Relaxed structures from a DFT study of Si substituting for Rh at the Σ5 (310)[001] symmetric tilt grain boundary in CsCl-type RhAl

They can include metastable forms and reference structures, such as a clean host or a free molecule. Learned potentials proposed many of the starting structures, and made any amorphous part.

A periodic cell (Al78Rh77Si), relaxed in r2SCAN with the first 24 atoms held:
156
Lattice="8.9356 0 0 0 9.419 0 0 0 25.4271" pbc="T T T"
Rh 0 4.357 0
Rh 2.979 4.357 0
Rh 5.957 4.357 0
Al 1.489 8.92 0
Al 4.468 8.92 0
Al 7.446 8.92 0
Rh 0 1.324 1.293
Rh 2.979 1.324 1.293
Rh 5.957 1.324 1.293
Al 1.489 6.071 1.302
Al 4.468 6.071 1.302
Al 7.446 6.071 1.302
Al 1.489 3.238 1.938
Al 4.468 3.238 1.938
Al 7.446 3.238 1.938
Al 1.489 3.238 23.49
Al 4.468 3.238 23.49
Al 7.446 3.238 23.49
Rh 0 1.324 24.134
Rh 2.979 1.324 24.134
Rh 5.957 1.324 24.134
Al 1.489 6.071 24.125
Al 4.468 6.071 24.125
Al 7.446 6.071 24.125
Rh 2.973 7.959 2.069
Rh 5.952 7.959 2.07
Rh 8.93 7.96 2.072
Al 1.481 0.442 3.046
Al 4.462 0.442 3.047
Al 7.438 0.442 3.048
Rh 8.929 5.096 3.043
Rh 2.972 5.1 3.051
Rh 5.95 5.1 3.052
Rh 2.966 2.343 4.012
Rh 5.944 2.342 4.01
Rh 8.922 2.342 4.011
Al 1.477 7.052 3.954
Al 4.455 7.054 3.956
Al 7.433 7.052 3.957
Al 1.474 4.19 4.931
Al 4.453 4.191 4.934
Al 7.43 4.19 4.931
Rh 2.96 8.928 4.937
Rh 5.941 8.927 4.941
Rh 8.919 8.927 4.946
Rh 2.956 6.103 5.844
Rh 5.936 6.105 5.844
Rh 8.918 6.098 5.831
Al 1.465 1.404 5.86
Al 4.448 1.401 5.864
Al 7.428 1.403 5.865
Rh 2.955 3.285 6.83
Rh 5.932 3.28 6.824
Rh 8.915 3.281 6.833
Al 1.468 7.991 6.812
Al 4.43 7.994 6.807
Al 7.427 7.991 6.814
Rh 2.937 0.464 7.742
Rh 5.934 0.461 7.746
Al 1.469 5.193 7.732
Al 4.432 5.196 7.734
Al 7.423 5.187 7.709
Rh 8.912 0.458 7.763
Rh 5.911 7.066 8.648
Al 1.466 2.33 8.729
Al 4.43 2.319 8.722
Al 7.423 2.332 8.723
Rh 2.933 7.053 8.682
Rh 8.92 7.07 8.677
Rh 2.95 4.276 9.623
Rh 5.91 4.254 9.592
Rh 8.925 4.304 9.612
Al 4.39 8.979 9.599
Al 1.408 8.936 9.729
Al 7.473 8.951 9.696
Al 7.375 6.077 10.429
Rh 2.938 1.427 10.643
Rh 5.93 1.421 10.632
Rh 8.902 1.446 10.624
Al 4.405 6.126 10.709
Al 1.444 6.19 10.744
Rh 5.905 8.037 11.336
Al 4.441 3.329 11.405
Al 1.464 3.35 11.404
Al 7.414 3.356 11.394
Rh 2.954 8.061 11.413
Si 7.587 7.137 12.573
Al 1.484 0.545 12.701
Al 4.5 0.501 12.722
Al 7.471 0.596 12.702
Rh 2.976 5.079 12.693
Rh 5.973 5.106 12.707
Rh 8.921 5.141 12.721
Al 1.543 3.365 14.024
Al 4.502 3.378 14.025
Al 7.459 3.376 14.027
Rh 0.085 8.143 13.967
Rh 3.027 8.126 14.012
Rh 6.028 8.108 14.04
Al 1.55 6.185 14.68
Al 4.483 6.189 14.677
Rh 0.043 1.476 14.801
Rh 3.023 1.482 14.809
Rh 5.988 1.48 14.812
Al 7.475 6.148 14.889
Rh 0.039 4.312 15.794
Rh 3.011 4.325 15.801
Rh 5.976 4.321 15.817
Al 1.563 9.017 15.819
Al 4.486 9.008 15.814
Al 7.506 9.018 15.802
Al 1.524 2.37 16.705
Al 4.494 2.372 16.71
Al 7.477 2.371 16.704
Rh 0.051 7.09 16.743
Rh 3.012 7.084 16.755
Rh 5.984 7.098 16.757
Rh 0.033 0.495 17.691
Rh 3.011 0.5 17.703
Rh 5.987 0.497 17.691
Al 1.52 5.22 17.685
Al 4.492 5.225 17.69
Al 7.475 5.219 17.695
Rh 0.025 3.312 18.594
Rh 3.002 3.314 18.599
Rh 5.982 3.311 18.6
Al 1.521 8.014 18.619
Al 4.488 8.015 18.62
Al 7.474 8.014 18.609
Al 1.509 1.43 19.577
Al 4.492 1.43 19.578
Al 7.467 1.429 19.573
Rh 0.021 6.125 19.578
Rh 2.998 6.124 19.583
Rh 5.978 6.127 19.577
Al 1.504 4.213 20.493
Al 4.485 4.213 20.493
Al 7.462 4.213 20.493
Rh 0.017 8.944 20.487
Rh 2.996 8.945 20.493
Rh 5.975 8.944 20.487
Rh 0.013 2.358 21.418
Rh 2.991 2.36 21.42
Rh 5.971 2.359 21.42
Al 1.502 7.065 21.471
Al 4.481 7.066 21.47
Al 7.459 7.065 21.469
Al 7.454 0.45 22.38
Al 1.496 0.45 22.381
Al 4.477 0.451 22.38
Rh 0.006 5.108 22.375
Rh 2.985 5.109 22.376
Rh 5.964 5.111 22.374
Rh 0.005 7.963 23.357
Rh 2.984 7.963 23.359
Rh 5.962 7.963 23.357

A periodic cell (Al78Rh77Si), relaxed in r2SCAN with the first 24 atoms held:
156
Lattice="8.9356 0 0 0 9.419 0 0 0 25.4271" pbc="T T T"
Rh 0 4.357 0
Rh 2.979 4.357 0
Rh 5.957 4.357 0
Al 1.489 8.92 0
Al 4.468 8.92 0
Al 7.446 8.92 0
Rh 0 1.324 1.293
Rh 2.979 1.324 1.293
Rh 5.957 1.324 1.293
Al 1.489 6.071 1.302
Al 4.468 6.071 1.302
Al 7.446 6.071 1.302
Al 1.489 3.238 1.938
Al 4.468 3.238 1.938
Al 7.446 3.238 1.938
Al 1.489 3.238 23.49
Al 4.468 3.238 23.49
Al 7.446 3.238 23.49
Rh 0 1.324 24.134
Rh 2.979 1.324 24.134
Rh 5.957 1.324 24.134
Al 1.489 6.071 24.125
Al 4.468 6.071 24.125
Al 7.446 6.071 24.125
Rh 0.001 7.96 2.064
Rh 2.978 7.96 2.065
Rh 5.958 7.96 2.063
Al 1.489 0.443 3.04
Al 4.466 0.443 3.039
Al 7.447 0.444 3.039
Rh 0 5.104 3.045
Rh 2.978 5.102 3.045
Rh 5.957 5.102 3.043
Al 4.467 7.057 3.948
Al 7.446 7.058 3.948
Rh 0 2.348 3.994
Rh 2.978 2.349 4
Rh 5.955 2.35 4.001
Al 1.489 7.057 3.951
Al 1.488 4.197 4.923
Al 4.466 4.199 4.927
Al 7.447 4.197 4.923
Rh 0 8.933 4.929
Rh 2.978 8.933 4.929
Rh 5.956 8.934 4.923
Al 1.488 1.414 5.844
Al 4.465 1.417 5.841
Al 7.447 1.416 5.839
Rh 2.979 6.11 5.831
Rh 5.957 6.107 5.827
Rh 8.933 6.111 5.831
Rh 2.98 3.292 6.816
Rh 5.955 3.296 6.821
Rh 8.933 3.284 6.797
Al 1.488 8 6.799
Al 4.478 7.998 6.792
Al 7.435 8.001 6.791
Rh 2.981 0.479 7.721
Rh 5.956 0.482 7.712
Rh 8.931 0.483 7.727
Al 1.484 5.191 7.7
Al 4.474 5.203 7.724
Al 7.441 5.198 7.721
Rh 2.993 7.073 8.636
Rh 8.916 7.082 8.633
Al 4.474 2.344 8.716
Al 7.443 2.347 8.718
Al 1.483 2.35 8.717
Rh 5.959 7.06 8.652
Rh 2.995 4.287 9.592
Rh 5.952 4.299 9.615
Rh 8.918 4.278 9.566
Al 1.49 9.014 9.6
Al 4.497 8.975 9.605
Al 7.413 9.002 9.6
Al 1.478 6.111 10.42
Rh 2.987 1.437 10.613
Rh 5.948 1.442 10.612
Rh 8.929 1.498 10.665
Al 4.499 6.15 10.728
Al 7.463 6.134 10.758
Rh 0.003 8.097 11.333
Al 4.463 3.338 11.405
Al 1.506 3.385 11.389
Al 7.421 3.371 11.405
Rh 2.977 8.057 11.361
Rh 5.969 8.072 11.396
Al 4.456 0.455 12.715
Al 7.467 0.46 12.714
Al 1.491 0.55 12.714
Rh 5.931 5.025 12.718
Rh 2.894 5.111 12.718
Si 1.377 6.906 12.715
Al 4.466 3.338 14.027
Al 1.508 3.385 14.042
Al 7.426 3.373 14.027
Rh 5.975 8.072 14.032
Rh 0.006 8.1 14.096
Rh 2.979 8.057 14.065
Al 7.467 6.136 14.672
Al 4.502 6.153 14.703
Rh 2.99 1.438 14.817
Rh 5.952 1.442 14.818
Rh 8.933 1.5 14.765
Al 1.48 6.113 15.01
Rh 2.997 4.287 15.837
Rh 5.954 4.3 15.815
Al 1.494 9.014 15.829
Al 4.499 8.974 15.822
Al 7.415 9.002 15.83
Rh 8.921 4.28 15.865
Al 4.476 2.344 16.714
Al 7.445 2.349 16.712
Al 1.484 2.351 16.712
Rh 2.996 7.074 16.792
Rh 5.963 7.061 16.777
Rh 8.919 7.084 16.797
Rh 2.983 0.479 17.708
Rh 5.958 0.482 17.716
Rh 8.933 0.484 17.701
Al 1.486 5.192 17.729
Al 4.476 5.203 17.704
Al 7.443 5.199 17.709
Rh -0.001 3.285 18.632
Rh 2.982 3.292 18.612
Rh 5.957 3.296 18.608
Al 1.49 8 18.629
Al 4.48 7.999 18.636
Al 7.437 8.001 18.638
Al 1.489 1.415 19.585
Al 4.467 1.417 19.587
Al 7.448 1.416 19.589
Rh 2.981 6.11 19.597
Rh 5.958 6.107 19.601
Rh 8.934 6.112 19.598
Al 1.489 4.197 20.506
Al 4.467 4.199 20.502
Al 7.448 4.197 20.506
Rh 0.001 8.933 20.498
Rh 2.979 8.933 20.499
Rh 5.957 8.934 20.505
Rh 0 2.347 21.434
Rh 2.979 2.349 21.427
Rh 5.955 2.35 21.426
Al 1.49 7.057 21.477
Al 4.468 7.057 21.48
Al 7.447 7.058 21.48
Al 1.489 0.444 22.387
Al 4.466 0.444 22.388
Al 7.447 0.444 22.388
Rh 0 5.104 22.383
Rh 2.978 5.102 22.383
Rh 5.957 5.101 22.385
Rh 2.977 7.96 23.362
Rh 5.956 7.96 23.364
Rh 8.935 7.96 23.364

A periodic cell (Al78Rh77Si), relaxed in r2SCAN with the first 24 atoms held:
156
Lattice="8.9356 0 0 0 9.419 0 0 0 25.4271" pbc="T T T"
Rh 0 4.357 0
Rh 2.979 4.357 0
Rh 5.957 4.357 0
Al 1.489 8.92 0
Al 4.468 8.92 0
Al 7.446 8.92 0
Rh 0 1.324 1.293
Rh 2.979 1.324 1.293
Rh 5.957 1.324 1.293
Al 1.489 6.071 1.302
Al 4.468 6.071 1.302
Al 7.446 6.071 1.302
Al 1.489 3.238 1.938
Al 4.468 3.238 1.938
Al 7.446 3.238 1.938
Al 1.489 3.238 23.49
Al 4.468 3.238 23.49
Al 7.446 3.238 23.49
Rh 0 1.324 24.134
Rh 2.979 1.324 24.134
Rh 5.957 1.324 24.134
Al 1.489 6.071 24.125
Al 4.468 6.071 24.125
Al 7.446 6.071 24.125
Rh 2.976 7.968 2.078
Rh 5.957 7.968 2.079
Rh 8.934 7.967 2.078
Al 1.486 0.457 3.059
Al 4.466 0.456 3.057
Al 7.446 0.457 3.059
Rh 2.976 5.113 3.056
Rh 5.956 5.114 3.056
Rh 8.933 5.114 3.058
Rh 2.974 2.366 4.018
Rh 5.957 2.365 4.019
Rh 8.931 2.366 4.025
Al 1.487 7.072 3.968
Al 4.465 7.073 3.966
Al 7.444 7.074 3.968
Al 1.483 4.225 4.946
Al 4.468 4.223 4.939
Al 7.441 4.224 4.946
Rh 2.973 8.954 4.956
Rh 5.956 8.956 4.96
Rh 8.932 8.96 4.975
Al 1.479 1.442 5.877
Al 4.466 1.44 5.863
Al 7.447 1.439 5.884
Rh 2.978 6.131 5.855
Rh 5.953 6.134 5.857
Rh 8.928 6.139 5.859
Rh 2.977 3.329 6.836
Rh 5.949 3.324 6.848
Al 1.488 8.022 6.83
Al 4.469 8.02 6.835
Al 7.436 8.032 6.841
Rh 8.922 3.336 6.857
Rh 2.984 0.516 7.75
Rh 5.945 0.518 7.764
Rh -0.001 0.555 7.837
Al 1.478 5.248 7.752
Al 4.476 5.208 7.757
Al 7.431 5.243 7.762
Al 1.484 2.448 8.705
Rh 3 7.053 8.677
Rh 5.942 7.069 8.695
Rh 8.922 7.138 8.683
Al 4.439 2.388 8.757
Al 7.434 2.407 8.764
Al 1.588 8.877 9.544
Rh 2.966 4.338 9.649
Rh 8.921 4.426 9.64
Al 7.357 8.97 9.603
Rh 5.954 4.322 9.674
Al 4.449 8.997 9.657
Rh 2.795 1.463 10.621
Rh 5.885 1.48 10.624
Si 0.18 1.233 10.741
Al 1.462 6.219 10.827
Al 4.474 6.18 10.815
Al 7.454 6.21 10.837
Al 4.427 3.342 11.414
Al 7.483 3.303 11.38
Al 1.468 3.431 11.392
Rh 2.975 8.103 11.415
Rh 5.96 8.128 11.419
Rh 0.012 8.322 11.364
Al 4.469 0.496 12.727
Rh 5.957 5.038 12.735
Rh 8.931 4.987 12.738
Rh 2.985 5.057 12.744
Al 7.388 0.451 12.814
Al 1.583 0.403 12.889
Al 1.508 3.277 13.999
Al 4.478 3.297 14.012
Al 7.445 3.273 13.989
Rh 0.005 8.003 13.994
Rh 3.011 8.023 14.029
Rh 5.954 8.035 14.021
Al 1.496 6.119 14.666
Al 4.485 6.112 14.678
Al 7.445 6.117 14.663
Rh 0.011 1.39 14.784
Rh 3.007 1.404 14.828
Rh 5.957 1.402 14.826
Rh 0.006 4.257 15.768
Rh 2.984 4.259 15.777
Rh 5.97 4.256 15.775
Al 1.496 8.908 15.769
Al 4.48 8.917 15.796
Al 7.458 8.912 15.767
Al 1.494 2.318 16.688
Al 4.478 2.322 16.707
Al 7.456 2.318 16.688
Rh 0.007 7.02 16.737
Rh 2.987 7.017 16.748
Rh 5.966 7.018 16.747
Rh 0.006 0.447 17.661
Rh 2.982 0.443 17.678
Rh 5.968 0.441 17.68
Al 1.494 5.171 17.663
Al 4.475 5.171 17.666
Al 7.454 5.171 17.664
Rh 0.006 3.271 18.578
Rh 2.983 3.272 18.579
Rh 5.966 3.272 18.579
Al 1.495 7.966 18.592
Al 4.473 7.965 18.598
Al 7.453 7.965 18.593
Al 1.493 1.391 19.556
Al 4.472 1.39 19.558
Al 7.452 1.391 19.556
Rh 0.004 6.086 19.568
Rh 2.982 6.084 19.573
Rh 5.962 6.085 19.573
Al 1.492 4.183 20.483
Al 4.472 4.183 20.483
Al 7.45 4.183 20.483
Rh 0.004 8.915 20.47
Rh 2.982 8.913 20.477
Rh 5.961 8.913 20.478
Rh 0.003 2.336 21.407
Rh 2.981 2.335 21.407
Rh 5.96 2.335 21.407
Al 1.492 7.043 21.459
Al 4.471 7.042 21.46
Al 7.45 7.043 21.459
Al 1.491 0.437 22.373
Al 4.47 0.437 22.374
Al 7.448 0.438 22.373
Rh 0.001 5.095 22.37
Rh 2.98 5.093 22.373
Rh 5.959 5.094 22.373
Rh 0.001 7.957 23.35
Rh 2.979 7.956 23.35
Rh 5.959 7.957 23.351

A periodic cell (Al78Rh77Si), relaxed in r2SCAN with the first 24 atoms held:
156
Lattice="8.9356 0 0 0 9.419 0 0 0 25.4271" pbc="T T T"
Rh 0 4.357 0
Rh 2.979 4.357 0
Rh 5.957 4.357 0
Al 1.489 8.92 0
Al 4.468 8.92 0
Al 7.446 8.92 0
Rh 0 1.324 1.293
Rh 2.979 1.324 1.293
Rh 5.957 1.324 1.293
Al 1.489 6.071 1.302
Al 4.468 6.071 1.302
Al 7.446 6.071 1.302
Al 1.489 3.238 1.938
Al 4.468 3.238 1.938
Al 7.446 3.238 1.938
Al 1.489 3.238 23.49
Al 4.468 3.238 23.49
Al 7.446 3.238 23.49
Rh 0 1.324 24.134
Rh 2.979 1.324 24.134
Rh 5.957 1.324 24.134
Al 1.489 6.071 24.125
Al 4.468 6.071 24.125
Al 7.446 6.071 24.125
Rh 0 7.965 2.075
Rh 2.977 7.966 2.067
Rh 5.96 7.966 2.067
Al 1.488 0.45 3.058
Al 4.468 0.451 3.056
Al 7.447 0.45 3.058
Rh -0.001 5.104 3.058
Rh 2.978 5.105 3.052
Rh 5.957 5.105 3.053
Al 4.468 7.078 3.939
Rh 0 2.357 4.041
Rh 2.975 2.351 4.022
Rh 5.96 2.352 4.023
Al 1.488 7.068 3.958
Al 7.447 7.068 3.958
Al 1.49 4.203 4.944
Al 4.468 4.195 4.943
Al 7.445 4.203 4.946
Rh -0.001 8.943 4.962
Rh 2.977 8.941 4.953
Rh 5.958 8.941 4.953
Rh 0 6.124 5.845
Rh 3.002 6.131 5.823
Rh 5.934 6.13 5.825
Al 1.482 1.423 5.888
Al 4.468 1.411 5.874
Al 7.453 1.424 5.889
Rh 2.981 3.292 6.849
Al 1.486 8.002 6.846
Al 4.468 8.004 6.844
Al 7.449 8.001 6.847
Rh 5.954 3.292 6.852
Rh 0.001 3.354 6.938
Al 1.598 5.255 7.639
Al 7.338 5.252 7.648
Rh 2.979 0.473 7.763
Rh 5.956 0.474 7.763
Rh 8.935 0.463 7.777
Al 4.467 5.204 7.779
Rh 0.001 6.933 8.713
Rh 2.982 7.071 8.703
Rh 5.952 7.069 8.704
Al 1.493 2.307 8.767
Al 7.442 2.312 8.768
Al 4.466 2.369 8.763
Si 0.012 4.479 9.436
Rh 2.904 4.318 9.639
Rh 6.016 4.317 9.643
Al 1.483 8.943 9.672
Al 7.449 8.944 9.672
Al 4.468 9.008 9.666
Rh 8.934 1.358 10.688
Rh 2.965 1.486 10.663
Rh 5.968 1.486 10.664
Al 4.466 6.172 10.782
Al 1.528 6.185 10.877
Al 7.407 6.182 10.868
Al 1.373 3.384 11.381
Al 4.463 3.389 11.388
Al 7.562 3.388 11.374
Rh 8.934 8.023 11.435
Rh 2.995 8.12 11.432
Rh 5.94 8.119 11.433
Al 1.471 0.485 12.734
Al 4.468 0.505 12.731
Al 7.465 0.485 12.735
Rh 2.976 5.058 12.74
Rh 5.959 5.056 12.736
Rh 0.001 5.118 12.852
Al 1.479 3.334 14.009
Al 4.47 3.327 14.008
Al 7.46 3.333 14.006
Rh 0.002 8.063 14.016
Rh 2.98 8.073 14.012
Rh 5.96 8.073 14.012
Al 1.499 6.162 14.702
Al 4.47 6.157 14.662
Al 7.439 6.162 14.7
Rh 0.003 1.434 14.806
Rh 2.979 1.438 14.792
Rh 5.962 1.439 14.792
Rh 0.001 4.28 15.811
Rh 2.981 4.287 15.778
Rh 5.957 4.288 15.777
Al 1.491 8.954 15.777
Al 4.47 8.953 15.772
Al 7.449 8.954 15.776
Al 1.489 2.342 16.692
Al 4.469 2.34 16.685
Al 7.449 2.342 16.691
Rh 2.981 7.05 16.745
Rh 5.958 7.05 16.745
Rh 0.002 7.055 16.75
Rh 0.001 0.467 17.679
Rh 2.98 0.468 17.673
Rh 5.958 0.468 17.673
Al 1.491 5.197 17.672
Al 4.469 5.196 17.666
Al 7.447 5.197 17.672
Rh 0.001 3.29 18.588
Rh 2.981 3.292 18.577
Rh 5.957 3.291 18.577
Al 1.491 7.989 18.597
Al 4.469 7.989 18.597
Al 7.447 7.989 18.597
Al 1.49 1.409 19.558
Al 4.469 1.409 19.556
Al 7.447 1.409 19.558
Rh 0 6.104 19.575
Rh 2.979 6.103 19.574
Rh 5.957 6.103 19.574
Al 1.49 4.196 20.483
Al 4.468 4.196 20.482
Al 7.447 4.196 20.483
Rh 0.001 8.928 20.479
Rh 2.979 8.928 20.477
Rh 5.957 8.928 20.477
Rh 0 2.347 21.411
Rh 2.979 2.346 21.408
Rh 5.957 2.346 21.408
Al 1.49 7.053 21.462
Al 4.468 7.053 21.462
Al 7.447 7.053 21.461
Al 1.489 0.445 22.374
Al 4.468 0.445 22.373
Al 7.447 0.445 22.374
Rh 0 5.101 22.372
Rh 2.979 5.1 22.372
Rh 5.957 5.1 22.372
Rh -0.001 7.96 23.352
Rh 2.978 7.96 23.351
Rh 5.957 7.96 23.351

A slab (Al78Rh77Si), relaxed in r2SCAN with the first 24 atoms held:
156
Lattice="8.9356 0 0 0 9.419 0 0 0 38.47" pbc="T T F"
Al 1.491 3.22 15.878
Al 4.47 3.22 15.878
Al 7.448 3.22 15.878
Rh 0.002 1.298 16.538
Rh 2.98 1.298 16.538
Rh 5.959 1.298 16.538
Al 1.491 6.065 16.52
Al 4.47 6.065 16.52
Al 7.448 6.065 16.52
Rh 0.002 4.334 17.822
Rh 2.98 4.334 17.822
Rh 5.959 4.334 17.822
Al 1.491 8.882 17.813
Al 4.47 8.882 17.813
Al 7.448 8.882 17.813
Rh 0.002 1.294 19.109
Rh 2.98 1.294 19.109
Rh 5.959 1.294 19.109
Al 1.491 6.041 19.126
Al 4.47 6.041 19.126
Al 7.448 6.041 19.126
Al 1.491 3.213 19.758
Al 4.47 3.213 19.758
Al 7.448 3.213 19.758
Al 1.492 3.185 6.507
Al 4.47 3.185 6.507
Al 7.449 3.185 6.507
Rh 0.002 1.375 7.342
Rh 2.98 1.375 7.342
Rh 5.959 1.375 7.342
Al 1.491 8.89 8.114
Al 4.469 8.89 8.114
Al 7.448 8.89 8.114
Rh 0.003 4.237 8.2
Rh 2.981 4.238 8.2
Rh 5.96 4.238 8.2
Al 1.491 2.374 9.122
Al 4.47 2.374 9.122
Al 7.448 2.374 9.122
Rh 0.001 7.111 9.135
Rh 2.979 7.111 9.134
Rh 5.958 7.111 9.134
Al 1.491 5.228 9.983
Al 4.47 5.228 9.983
Al 7.448 5.228 9.983
Rh 0.001 0.484 10.09
Rh 2.98 0.484 10.09
Rh 5.958 0.484 10.09
Al 1.491 7.982 10.947
Al 4.469 7.982 10.947
Al 7.448 7.982 10.947
Rh 0.002 3.311 11.01
Rh 2.981 3.311 11.011
Rh 5.959 3.311 11.011
Al 1.491 1.413 11.94
Al 4.469 1.413 11.94
Al 7.448 1.413 11.94
Rh 0.002 6.096 11.978
Rh 2.98 6.096 11.978
Rh 5.959 6.096 11.978
Al 1.491 4.204 12.873
Al 4.469 4.204 12.873
Al 7.448 4.204 12.873
Rh 0.001 8.923 12.862
Rh 2.98 8.923 12.862
Rh 5.958 8.923 12.862
Rh 0.001 2.344 13.82
Rh 2.98 2.344 13.82
Rh 5.958 2.344 13.82
Al 1.491 7.048 13.834
Al 4.469 7.048 13.834
Al 7.448 7.048 13.834
Al 1.491 0.437 14.751
Al 4.469 0.437 14.751
Al 7.448 0.437 14.751
Rh 0.002 5.091 14.783
Rh 2.98 5.091 14.783
Rh 5.959 5.091 14.783
Rh 0.002 7.951 15.736
Rh 2.981 7.951 15.736
Rh 5.959 7.951 15.736
Rh 0.001 7.935 19.903
Rh 2.98 7.935 19.904
Rh 5.958 7.935 19.904
Al 1.491 0.421 20.875
Al 4.469 0.421 20.875
Al 7.448 0.422 20.875
Rh 0.002 5.08 20.886
Rh 2.98 5.08 20.887
Rh 5.959 5.08 20.887
Rh 0.001 2.322 21.834
Rh 2.98 2.323 21.837
Rh 5.958 2.323 21.837
Al 1.49 7.029 21.796
Al 4.469 7.029 21.796
Al 7.448 7.029 21.796
Al 1.491 4.175 22.77
Al 4.47 4.177 22.77
Al 7.448 4.175 22.77
Rh 0.002 8.91 22.782
Rh 2.981 8.909 22.784
Rh 5.959 8.909 22.784
Al 1.492 1.391 23.691
Al 4.469 1.39 23.692
Al 7.447 1.391 23.691
Rh 0.002 6.087 23.699
Rh 2.981 6.088 23.701
Rh 5.959 6.088 23.701
Rh 0.002 3.262 24.651
Rh 2.982 3.264 24.658
Rh 5.957 3.264 24.658
Al 1.49 7.979 24.654
Al 4.47 7.978 24.656
Al 7.449 7.979 24.654
Rh 0.002 0.462 25.595
Rh 2.983 0.457 25.599
Rh 5.955 0.457 25.6
Al 1.492 5.156 25.597
Al 4.469 5.158 25.599
Al 7.447 5.155 25.597
Rh 0.001 7.054 26.53
Rh 2.98 7.054 26.53
Rh 5.959 7.054 26.53
Al 1.504 2.335 26.565
Al 4.469 2.332 26.574
Al 7.436 2.335 26.565
Rh 0.002 4.2 27.428
Rh 2.985 4.21 27.448
Rh 5.954 4.21 27.448
Al 1.489 8.97 27.486
Al 4.47 8.964 27.511
Al 7.45 8.97 27.486
Al 1.49 6.098 28.419
Al 4.469 6.121 28.427
Al 7.449 6.098 28.419
Rh 2.992 1.45 28.514
Rh 5.948 1.45 28.514
Rh 0.003 1.457 28.467
Rh 0.002 8.036 29.329
Rh 2.959 8.023 29.304
Rh 5.981 8.023 29.304
Al 1.505 3.333 29.462
Al 4.469 3.326 29.485
Al 7.434 3.333 29.462
Rh 0.001 5.181 30.164
Rh 2.995 5.226 30.201
Rh 5.943 5.226 30.201
Al 1.473 0.483 30.284
Al 7.467 0.484 30.283
Al 4.47 0.35 30.436
Al 1.454 6.848 31.254
Al 7.485 6.848 31.254
Al 4.47 7.05 31.263
Rh 2.689 8.78 32.014
Rh 6.253 8.78 32.015
Si 0.002 8.847 32.12
